Relaxed structures from a DFT study of SiMe3F adsorbed on hydroxylated monoclinic HfO2(-111), with 2.3 terminal OH and 2.3 bridging OH per nm²

They can include metastable forms and reference structures, such as a clean host or a free molecule. Learned potentials proposed many of the starting structures, and made any amorphous part.

A slab (C3FH21Hf36O78Si), relaxed in r2SCAN+rVV10 with the first 45 atoms held:
140
Lattice="11.8704 0 0 -4.9449 11.0328 0 0 0 32" pbc="T T F"
H 5.751 0.775 5.004
H 0.148 4.439 5
H 6.411 8.122 5.001
O 6.536 0.742 5.556
O 0.933 4.409 5.553
O 7.196 8.091 5.554
H 7.313 2.317 5.789
H 1.708 5.995 5.787
H -3.897 9.674 5.787
O 7.827 3.063 6.194
O 2.221 6.74 6.193
O -3.384 10.418 6.194
O 10.59 0.437 6.717
O 4.985 4.115 6.717
O -0.62 7.793 6.717
O 4.18 0.523 6.891
O -1.425 4.201 6.891
O 4.84 7.878 6.891
O 1.743 1.992 7.309
Hf 9.5 2.307 7.263
O 8.008 5.67 7.308
Hf 3.895 5.984 7.263
O 2.403 9.348 7.307
Hf -1.71 9.662 7.263
Hf 6.26 0.164 7.485
O 8.253 0.694 7.528
Hf 3.756 2.563 7.468
Hf 0.655 3.841 7.484
O 2.648 4.372 7.528
Hf -1.849 6.241 7.467
Hf 6.92 7.519 7.484
O -2.957 8.05 7.527
Hf 4.416 9.918 7.467
Hf 0.508 0.409 7.787
Hf 6.774 4.087 7.787
Hf 1.168 7.764 7.787
O 5.817 2.115 8.188
O 0.213 5.793 8.187
O 6.478 9.47 8.187
O -0.555 2.245 8.378
O 5.71 5.923 8.378
O 0.104 9.6 8.378
O 8.502 3.201 8.729
O 2.897 6.879 8.728
O -2.708 10.556 8.728
O 3.699 2.756 9.428
O -1.915 6.444 9.435
O 4.355 10.121 9.438
O 6.612 0.139 9.796
O 1.008 3.816 9.779
O 7.275 7.503 9.793
O 0.202 0.295 9.943
O 6.482 3.985 9.938
O 0.864 7.664 9.938
Hf 5.495 1.969 10.289
Hf -0.114 5.649 10.274
Hf 6.155 9.334 10.303
Hf -0.263 2.267 10.546
Hf 5.996 5.958 10.539
O 4.227 0.411 10.627
O -1.374 4.08 10.619
O 4.883 7.773 10.617
Hf 0.377 9.637 10.589
O 9.628 1.674 10.682
O 4.02 5.372 10.67
Hf 2.898 7.186 10.749
O -1.591 9.024 10.671
Hf 8.518 3.492 10.752
Hf -2.702 10.834 10.763
Hf 8.358 0.114 10.99
Hf 2.758 3.807 10.958
Hf -2.863 7.486 11.011
O 1.785 1.782 11.362
O 8.048 5.476 11.376
O 2.397 9.158 11.386
O 7.237 1.949 11.503
O 1.627 5.643 11.479
O -3.984 9.304 11.521
O 4.574 3.035 11.811
O -1.058 6.657 11.822
O 5.193 10.335 11.864
O -0.266 2.499 12.577
O 5.999 6.232 12.571
O 0.306 9.854 12.648
O 8.817 3.501 12.914
O 3.202 7.203 12.91
O -2.354 10.829 12.914
O 2.436 3.697 13.028
O -3.13 7.379 13.134
O 3.073 11.015 13.096
Hf 1.502 1.671 13.509
Hf 7.751 5.361 13.507
Hf 2.075 9.039 13.523
O 0.021 4.996 13.709
O 5.595 1.417 13.752
Hf 7.591 1.922 13.806
Hf 4.524 3.288 13.758
Hf 2.017 5.593 13.789
Hf -1.063 6.737 13.768
O 6.282 8.769 13.82
Hf 5.138 10.56 13.826
O 0.239 0.095 13.956
Hf -1.254 3.403 14.036
O 6.54 3.787 13.996
Hf 5.006 7.16 14.021
O 0.914 7.396 14.006
Hf -3.614 9.333 13.964
Hf -0.642 10.941 14.142
O 9.667 1.551 14.418
O 4.07 5.278 14.412
O 3.303 1.832 14.486
O -2.321 5.276 14.571
O -1.415 8.703 14.562
O 3.903 9.006 14.563
O 0.44 2.676 15.099
O 6.683 6.364 15.084
O 1.051 10.088 15.131
F -2.344 10.7 15.423
H 0.954 3.433 15.491
H 7.219 7.088 15.492
H -1.575 8.757 15.515
H 1.587 10.816 15.541
O 7.319 1.346 15.739
O 1.708 4.978 15.709
O -3.842 8.575 15.837
H 8.113 1.297 16.278
H 2.485 4.939 16.271
H 11.474 0.247 16.433
H 5.275 9.986 16.474
C 6.139 10.426 16.994
Si 7.451 9.111 17.285
H 5.779 7.285 17.622
H -2.619 10.695 17.887
H 5.75 10.809 17.942
C 6.651 7.665 18.16
H 7.349 6.832 18.27
C -3.047 9.8 18.339
H -2.245 9.067 18.465
H 6.321 7.956 19.161
H -3.412 10.057 19.337
